Relaxed structures: I41md TaP(101) on Pnnm Bi2O2S(110)

5 cells of TaP(101) on 2 of Bi2O2S(110), with [1-3-1] along [001]; the film is strained by +2.6% and −4.5% in the plane and +0.8% along its normal. The learned potential PET-MAD placed the film on the substrate, for up to three pairs of terminations. DFT then relaxed up to 6 Å on each side of the interface, with the rest of the substrate held and the rest of the film rigid, and the same atoms of each slab alone.

The interface (48 Bi, 48 O, 40 P, 24 S and 40 Ta atoms), relaxed in r2SCAN+rVV10:
200
Lattice="-7.6712 0 0 -3.8356 -12.5341 0 0 0 50.4" pbc="T T F"
Bi -7.821 -11.129 7.539
Bi -3.985 -11.129 7.539
O -9.592 -9.781 7.617
O -5.757 -9.781 7.617
Bi -5.783 -4.81 7.828
Bi -1.947 -4.81 7.828
O -7.676 -3.582 8.02
O -3.841 -3.582 8.02
S -5.693 -0.306 8.756
S -1.858 -0.306 8.756
S -7.66 -6.666 8.878
S -3.824 -6.666 8.878
O -7.678 -10.168 9.464
O -3.842 -10.168 9.464
Bi -9.613 -8.892 9.577
Bi -5.778 -8.892 9.577
O -5.757 -3.961 9.812
O -1.921 -3.961 9.812
Bi -7.686 -2.794 10.09
Bi -3.85 -2.794 10.09
Bi -7.692 -11.896 11.025
Bi -3.857 -11.896 11.025
O -9.588 -10.595 11.355
O -5.752 -10.595 11.355
Bi -5.758 -5.724 11.48
Bi -1.923 -5.724 11.48
O -7.673 -4.405 11.698
O -3.838 -4.405 11.698
S -7.671 -7.753 12.452
S -3.836 -7.753 12.452
S -5.753 -1.486 12.452
S -1.918 -1.486 12.452
O -7.671 -11.126 13.157
O -3.836 -11.126 13.157
Bi -9.589 -9.878 13.466
Bi -5.753 -9.878 13.466
O -5.753 -4.997 13.582
O -1.918 -4.997 13.582
Bi -7.671 -3.805 14.064
Bi -3.836 -3.805 14.064
Bi -7.671 -0.362 14.521
Bi -3.836 -0.362 14.521
O -9.589 -11.704 15.004
O -5.753 -11.704 15.004
Bi -9.589 -6.824 15.119
Bi -5.753 -6.824 15.119
O -7.671 -5.575 15.429
O -3.836 -5.575 15.429
S -7.671 -8.948 16.133
S -3.836 -8.948 16.133
S -5.753 -2.681 16.133
S -1.918 -2.681 16.133
O -7.671 -12.321 16.838
O -3.836 -12.321 16.838
Bi -9.589 -11.073 17.148
Bi -5.753 -11.073 17.148
O -5.753 -6.192 17.263
O -1.918 -6.192 17.263
Bi -7.671 -5 17.746
Bi -3.836 -5 17.746
Bi -7.671 -1.558 18.202
Bi -3.836 -1.558 18.202
O -5.753 -0.366 18.685
O -1.918 -0.366 18.685
Bi -9.589 -8.019 18.8
Bi -5.753 -8.019 18.8
O -7.671 -6.771 19.11
O -3.836 -6.771 19.11
S -7.671 -10.144 19.815
S -3.836 -10.144 19.815
S -5.753 -3.877 19.815
S -1.918 -3.877 19.815
O -7.671 -0.983 20.519
O -3.836 -0.983 20.519
Bi -9.589 -12.268 20.829
Bi -5.753 -12.268 20.829
O -9.589 -7.388 20.944
O -5.753 -7.388 20.944
Bi -7.671 -6.196 21.427
Bi -3.836 -6.196 21.427
Bi -7.671 -2.753 21.884
Bi -3.836 -2.753 21.884
O -5.753 -1.561 22.366
O -1.918 -1.561 22.366
Bi -9.589 -9.214 22.482
Bi -5.753 -9.214 22.482
O -7.671 -7.966 22.791
O -3.836 -7.966 22.791
S -7.653 -11.398 23.303
S -3.791 -11.435 23.327
S -1.944 -5.06 23.486
S -5.667 -5.106 23.575
O -3.804 -2.12 24.125
O -7.682 -2.074 24.315
Bi -5.8 -0.736 24.444
Bi -1.969 -0.738 24.441
O -9.623 -8.484 24.554
O -5.611 -8.808 24.743
Bi -3.821 -7.394 24.986
Bi -7.918 -7.298 25.156
Bi -3.813 -3.837 25.399
Bi -7.749 -3.647 25.86
O -5.612 -2.704 26.169
O -2.045 -2.578 26.224
O -7.856 -8.898 26.636
Bi -5.798 -9.527 26.769
S -1.954 -5.932 26.84
O -3.47 -8.879 26.872
S -11.221 -12.428 27.041
S -3.765 -0.008 27.01
O -5.588 -7.438 27.183
Bi -9.536 -10.221 27.368
O -7.693 -2.85 27.892
Bi -5.746 -1.764 28.13
Bi -1.764 -1.43 28.171
Bi -3.855 -7.118 28.439
S -5.356 -4.883 29.109
O -10.058 -9.797 29.482
Bi -7.836 -6.064 29.506
O -3.245 -2.54 29.576
P -7.114 -10.391 30.824
P -4.824 -7.899 30.949
P -2.558 -5.327 30.943
P -5.649 -0.25 30.908
P -7.921 -2.77 30.958
Ta -9.625 -10.285 31.218
Ta -2.707 -2.813 31.32
Ta -5.059 -5.467 31.431
Ta -7.239 -8.004 31.587
Ta -0.374 -0.379 31.597
Ta -7.371 -12.418 32.233
Ta -5.088 -9.97 32.297
Ta -2.719 -7.395 32.268
Ta -8.109 -4.899 32.274
Ta -5.882 -2.352 32.306
P -4.143 -3.881 33.21
P -10.991 -11.358 33.276
P -8.751 -8.931 33.285
P -6.441 -6.396 33.307
P -1.856 -1.37 33.301
P -6.481 -10.951 34.107
P -4.167 -8.42 34.084
P -1.868 -5.913 34.099
P -7.263 -3.411 34.114
P -4.933 -0.896 34.097
Ta -6.623 -8.523 34.65
Ta -4.313 -5.993 34.638
Ta -2.045 -3.493 34.642
Ta -7.394 -0.973 34.63
Ta -8.917 -11.019 34.662
Ta -4.351 -10.546 35.424
Ta -9.728 -8.048 35.422
Ta -7.423 -5.535 35.431
Ta -5.123 -3.033 35.413
Ta -2.827 -0.529 35.43
P -10.347 -12.022 36.508
P -8.046 -9.515 36.508
P -5.744 -7.008 36.508
P -3.443 -4.501 36.508
P -1.142 -1.994 36.508
P -5.79 -11.547 37.278
P -3.489 -9.04 37.278
P -8.859 -6.534 37.278
P -6.557 -4.027 37.278
P -4.256 -1.52 37.278
Ta -8.235 -11.631 37.847
Ta -5.934 -9.124 37.847
Ta -3.632 -6.617 37.847
Ta -1.331 -4.111 37.847
Ta -6.701 -1.604 37.847
Ta -3.685 -11.151 38.625
Ta -9.055 -8.645 38.625
Ta -6.754 -6.138 38.625
Ta -4.452 -3.631 38.625
Ta -2.151 -1.124 38.625
P -7.36 -10.127 39.662
P -5.059 -7.62 39.662
P -2.758 -5.113 39.662
P -8.127 -2.607 39.662
P -5.826 -0.1 39.662
P -5.104 -12.16 40.54
P -10.474 -9.653 40.54
P -8.173 -7.146 40.54
P -5.872 -4.64 40.54
P -3.57 -2.133 40.54
Ta -7.594 -12.208 41.071
Ta -5.292 -9.701 41.071
Ta -2.991 -7.195 41.071
Ta -8.361 -4.688 41.071
Ta -6.059 -2.181 41.071
Ta -10.592 -11.833 41.701
Ta -8.291 -9.326 41.701
Ta -5.989 -6.819 41.701
Ta -3.688 -4.312 41.701
Ta -1.387 -1.805 41.701
P -6.753 -10.676 42.928
P -4.452 -8.17 42.928
P -2.15 -5.663 42.928
P -7.52 -3.156 42.928
P -5.219 -0.649 42.928

The strained slab of I41md TaP(101) alone (40 P and 40 Ta atoms), relaxed in r2SCAN+rVV10:
80
Lattice="-7.6712 0 0 -3.8356 -12.5341 0 0 0 25.6" pbc="T T F"
P -7.163 -10.295 6.803
P -4.862 -7.788 6.803
P -2.56 -5.282 6.803
P -7.93 -2.775 6.803
P -5.629 -0.268 6.803
Ta -9.543 -10.405 7.43
Ta -7.242 -7.898 7.43
Ta -4.94 -5.391 7.43
Ta -2.639 -2.884 7.43
Ta -0.338 -0.378 7.43
Ta -7.363 -12.409 8.129
Ta -5.061 -9.902 8.129
Ta -2.76 -7.395 8.129
Ta -8.13 -4.889 8.129
Ta -5.828 -2.382 8.129
P -11.037 -11.36 9.171
P -8.736 -8.853 9.171
P -6.434 -6.346 9.171
P -4.133 -3.84 9.171
P -1.831 -1.333 9.171
P -6.47 -10.908 9.971
P -4.168 -8.401 9.971
P -1.867 -5.894 9.971
P -7.237 -3.388 9.971
P -4.936 -0.881 9.971
Ta -8.92 -10.986 10.511
Ta -6.619 -8.479 10.511
Ta -4.317 -5.972 10.511
Ta -2.016 -3.465 10.511
Ta -7.386 -0.958 10.511
Ta -4.352 -10.527 11.303
Ta -9.722 -8.021 11.303
Ta -7.42 -5.514 11.303
Ta -5.119 -3.007 11.303
Ta -2.818 -0.5 11.303
P -10.342 -11.997 12.388
P -8.041 -9.49 12.388
P -5.74 -6.983 12.388
P -3.438 -4.476 12.388
P -1.137 -1.97 12.388
P -5.786 -11.523 13.158
P -3.484 -9.016 13.158
P -8.854 -6.509 13.158
P -6.553 -4.002 13.158
P -4.251 -1.495 13.158
Ta -8.23 -11.606 13.727
Ta -5.929 -9.1 13.727
Ta -3.628 -6.593 13.727
Ta -1.327 -4.086 13.727
Ta -6.696 -1.579 13.727
Ta -3.681 -11.127 14.505
Ta -9.051 -8.62 14.505
Ta -6.749 -6.113 14.505
Ta -4.448 -3.606 14.505
Ta -2.147 -1.099 14.505
P -7.356 -10.102 15.542
P -5.054 -7.595 15.542
P -2.753 -5.088 15.542
P -8.123 -2.582 15.542
P -5.821 -0.075 15.542
P -5.1 -12.135 16.42
P -10.47 -9.628 16.42
P -8.168 -7.122 16.42
P -5.867 -4.615 16.42
P -3.566 -2.108 16.42
Ta -7.589 -12.184 16.951
Ta -5.288 -9.677 16.951
Ta -2.986 -7.17 16.951
Ta -8.356 -4.663 16.951
Ta -6.055 -2.156 16.951
Ta -10.588 -11.808 17.581
Ta -8.286 -9.301 17.581
Ta -5.985 -6.794 17.581
Ta -3.683 -4.287 17.581
Ta -1.382 -1.78 17.581
P -6.748 -10.652 18.808
P -4.447 -8.145 18.808
P -2.146 -5.638 18.808
P -7.515 -3.131 18.808
P -5.214 -0.624 18.808

The interface (48 Bi, 48 O, 40 P, 24 S and 40 Ta atoms), relaxed in r2SCAN+rVV10:
200
Lattice="-7.6712 0 0 -3.8356 -12.5341 0 0 0 48" pbc="T T F"
Bi -7.821 -11.129 6.603
Bi -3.985 -11.129 6.603
O -9.592 -9.781 6.681
O -5.757 -9.781 6.681
Bi -5.783 -4.81 6.893
Bi -1.947 -4.81 6.893
O -7.676 -3.582 7.084
O -3.841 -3.582 7.084
S -5.693 -0.306 7.82
S -1.858 -0.306 7.82
S -7.66 -6.666 7.942
S -3.824 -6.666 7.942
O -7.678 -10.168 8.528
O -3.842 -10.168 8.528
Bi -9.613 -8.892 8.641
Bi -5.778 -8.892 8.641
O -5.757 -3.961 8.876
O -1.921 -3.961 8.876
Bi -7.686 -2.794 9.154
Bi -3.85 -2.794 9.154
Bi -7.692 -11.896 10.09
Bi -3.857 -11.896 10.09
O -9.588 -10.595 10.419
O -5.752 -10.595 10.419
Bi -5.758 -5.724 10.544
Bi -1.923 -5.724 10.544
O -7.673 -4.405 10.762
O -3.838 -4.405 10.762
S -7.671 -7.753 11.516
S -3.836 -7.753 11.516
S -5.753 -1.486 11.516
S -1.918 -1.486 11.516
O -7.671 -11.126 12.221
O -3.836 -11.126 12.221
Bi -9.589 -9.878 12.53
Bi -5.753 -9.878 12.53
O -5.753 -4.997 12.646
O -1.918 -4.997 12.646
Bi -7.671 -3.805 13.128
Bi -3.836 -3.805 13.128
Bi -7.671 -0.362 13.585
Bi -3.836 -0.362 13.585
O -9.589 -11.704 14.068
O -5.753 -11.704 14.068
Bi -9.589 -6.824 14.183
Bi -5.753 -6.824 14.183
O -7.671 -5.575 14.493
O -3.836 -5.575 14.493
S -7.671 -8.948 15.197
S -3.836 -8.948 15.197
S -5.753 -2.681 15.197
S -1.918 -2.681 15.197
O -7.671 -12.321 15.902
O -3.836 -12.321 15.902
Bi -9.589 -11.073 16.212
Bi -5.753 -11.073 16.212
O -5.753 -6.192 16.327
O -1.918 -6.192 16.327
Bi -7.671 -5 16.81
Bi -3.836 -5 16.81
Bi -7.671 -1.558 17.266
Bi -3.836 -1.558 17.266
O -5.753 -0.366 17.749
O -1.918 -0.366 17.749
Bi -9.589 -8.019 17.864
Bi -5.753 -8.019 17.864
O -7.671 -6.771 18.174
O -3.836 -6.771 18.174
S -7.671 -10.144 18.879
S -3.836 -10.144 18.879
S -5.753 -3.877 18.879
S -1.918 -3.877 18.879
O -7.671 -0.983 19.583
O -3.836 -0.983 19.583
Bi -9.589 -12.268 19.893
Bi -5.753 -12.268 19.893
O -9.589 -7.388 20.008
O -5.753 -7.388 20.008
Bi -7.671 -6.196 20.491
Bi -3.836 -6.196 20.491
Bi -7.671 -2.753 20.947
Bi -3.836 -2.753 20.947
O -5.753 -1.561 21.43
O -1.918 -1.561 21.43
Bi -9.589 -9.214 21.546
Bi -5.753 -9.214 21.546
O -7.671 -7.966 21.855
O -3.836 -7.966 21.855
S -7.67 -11.342 22.471
S -3.84 -11.347 22.478
S -5.753 -5.198 22.58
S -1.923 -5.188 22.566
O -7.668 -2.155 23.313
O -3.823 -2.153 23.318
Bi -5.74 -0.859 23.525
Bi -1.904 -0.866 23.539
O -9.594 -8.521 23.661
O -5.749 -8.505 23.653
Bi -7.655 -7.206 23.982
Bi -3.844 -7.22 23.983
Bi -7.643 -3.77 24.952
Bi -3.823 -3.766 24.955
O -5.745 -2.619 25.146
O -1.896 -2.632 25.207
Bi -9.578 -10.17 25.385
Bi -5.752 -10.21 25.407
O -7.676 -8.964 25.5
O -3.836 -8.996 25.512
S -7.636 -12.467 26.157
S -3.898 -12.461 26.182
S -5.769 -6.284 26.279
S -1.932 -6.285 26.318
O -7.594 -3.001 27.006
O -3.872 -2.984 26.986
Bi -1.871 -1.77 27.227
Bi -5.72 -1.733 27.184
O -5.795 -9.36 27.362
O -9.572 -9.326 27.354
Bi -7.62 -8.01 27.489
Bi -3.779 -7.989 27.49
P -6.716 -12.511 29.85
P -7.471 -5 29.849
P -4.392 -10.025 29.87
P -9.772 -7.459 29.92
P -5.18 -2.52 29.917
P -9.76 -12.115 30.602
P -7.452 -9.602 30.6
P -5.155 -7.104 30.589
P -2.849 -4.598 30.605
P -8.227 -2.078 30.575
Ta -4.563 -12.168 31.165
Ta -9.922 -9.667 31.172
Ta -7.623 -7.152 31.183
Ta -5.323 -4.673 31.176
Ta -3.028 -2.148 31.183
Ta -7.662 -11.704 31.938
Ta -5.364 -9.198 31.937
Ta -8.428 -4.182 31.93
Ta -3.065 -6.681 31.98
Ta -6.139 -1.663 31.959
P -3.676 -10.668 33.035
P -9.042 -8.162 33.039
P -6.748 -5.655 33.043
P -4.447 -3.149 33.035
P -2.142 -0.639 33.035
P -6.786 -10.207 33.837
P -4.489 -7.697 33.843
P -2.181 -5.183 33.843
P -7.555 -2.683 33.837
P -5.249 -0.173 33.841
Ta -9.231 -10.285 34.403
Ta -6.931 -7.782 34.404
Ta -4.63 -5.271 34.404
Ta -2.331 -2.763 34.401
Ta -7.698 -0.259 34.403
Ta -6.973 -12.323 35.183
Ta -4.671 -9.817 35.183
Ta -2.37 -7.31 35.183
Ta -7.74 -4.803 35.183
Ta -5.439 -2.296 35.183
P -10.664 -11.296 36.266
P -8.362 -8.789 36.266
P -6.061 -6.282 36.266
P -3.76 -3.775 36.266
P -1.458 -1.269 36.266
P -6.058 -10.864 37.046
P -3.757 -8.357 37.046
P -9.127 -5.85 37.046
P -6.825 -3.343 37.046
P -4.524 -0.836 37.046
Ta -8.523 -10.93 37.565
Ta -6.221 -8.424 37.565
Ta -3.92 -5.917 37.565
Ta -1.619 -3.41 37.565
Ta -6.988 -0.903 37.565
Ta -3.975 -10.448 38.427
Ta -9.344 -7.941 38.427
Ta -7.043 -5.434 38.427
Ta -4.742 -2.928 38.427
Ta -2.44 -0.421 38.427
P -9.921 -11.957 39.357
P -7.62 -9.45 39.357
P -5.319 -6.943 39.357
P -3.017 -4.436 39.357
P -0.716 -1.929 39.357
P -5.398 -11.455 40.408
P -3.097 -8.948 40.408
P -8.467 -6.441 40.408
P -6.165 -3.934 40.408
P -3.864 -1.427 40.408
Ta -7.925 -11.47 40.746
Ta -5.623 -8.963 40.746
Ta -3.322 -6.457 40.746
Ta -8.692 -3.95 40.746
Ta -6.391 -1.443 40.746
Ta -10.78 -11.226 41.417
Ta -8.479 -8.719 41.417
Ta -6.177 -6.212 41.417
Ta -3.876 -3.706 41.417
Ta -1.575 -1.199 41.417

The strained slab of I41md TaP(101) alone (40 P and 40 Ta atoms), relaxed in r2SCAN+rVV10:
80
Lattice="-7.6712 0 0 -3.8356 -12.5341 0 0 0 25.6" pbc="T T F"
P -6.739 -12.507 7.026
P -4.438 -10 7.026
P -9.808 -7.493 7.026
P -7.506 -4.987 7.026
P -5.205 -2.48 7.026
P -9.78 -12.106 7.771
P -7.478 -9.599 7.771
P -5.177 -7.093 7.771
P -2.876 -4.586 7.771
P -8.246 -2.079 7.771
Ta -4.587 -12.167 8.332
Ta -9.957 -9.66 8.332
Ta -7.656 -7.153 8.332
Ta -5.354 -4.646 8.332
Ta -3.053 -2.139 8.332
Ta -7.685 -11.694 9.109
Ta -5.384 -9.188 9.109
Ta -3.082 -6.681 9.109
Ta -8.452 -4.174 9.109
Ta -6.151 -1.667 9.109
P -3.697 -10.664 10.199
P -9.067 -8.157 10.199
P -6.766 -5.651 10.199
P -4.465 -3.144 10.199
P -2.163 -0.637 10.199
P -6.808 -10.197 11.004
P -4.506 -7.69 11.004
P -2.205 -5.183 11.004
P -7.575 -2.676 11.004
P -5.273 -0.169 11.004
Ta -9.254 -10.28 11.569
Ta -6.953 -7.773 11.569
Ta -4.652 -5.266 11.569
Ta -2.35 -2.759 11.569
Ta -7.72 -0.252 11.569
Ta -6.996 -12.316 12.347
Ta -4.694 -9.809 12.347
Ta -2.393 -7.302 12.347
Ta -7.763 -4.795 12.347
Ta -5.461 -2.288 12.347
P -10.687 -11.288 13.43
P -8.385 -8.781 13.43
P -6.084 -6.274 13.43
P -3.782 -3.768 13.43
P -1.481 -1.261 13.43
P -6.081 -10.856 14.21
P -3.78 -8.349 14.21
P -9.15 -5.842 14.21
P -6.848 -3.335 14.21
P -4.547 -0.828 14.21
Ta -8.546 -10.922 14.729
Ta -6.244 -8.416 14.729
Ta -3.943 -5.909 14.729
Ta -1.642 -3.402 14.729
Ta -7.011 -0.895 14.729
Ta -3.997 -10.44 15.591
Ta -9.367 -7.933 15.591
Ta -7.066 -5.426 15.591
Ta -4.764 -2.92 15.591
Ta -2.463 -0.413 15.591
P -9.944 -11.949 16.521
P -7.643 -9.442 16.521
P -5.342 -6.935 16.521
P -3.04 -4.428 16.521
P -0.739 -1.921 16.521
P -5.421 -11.447 17.572
P -3.12 -8.94 17.572
P -8.49 -6.433 17.572
P -6.188 -3.926 17.572
P -3.887 -1.419 17.572
Ta -7.948 -11.462 17.91
Ta -5.646 -8.956 17.91
Ta -3.345 -6.449 17.91
Ta -8.715 -3.942 17.91
Ta -6.413 -1.435 17.91
Ta -10.803 -11.218 18.581
Ta -8.502 -8.711 18.581
Ta -6.2 -6.205 18.581
Ta -3.899 -3.698 18.581
Ta -1.598 -1.191 18.581
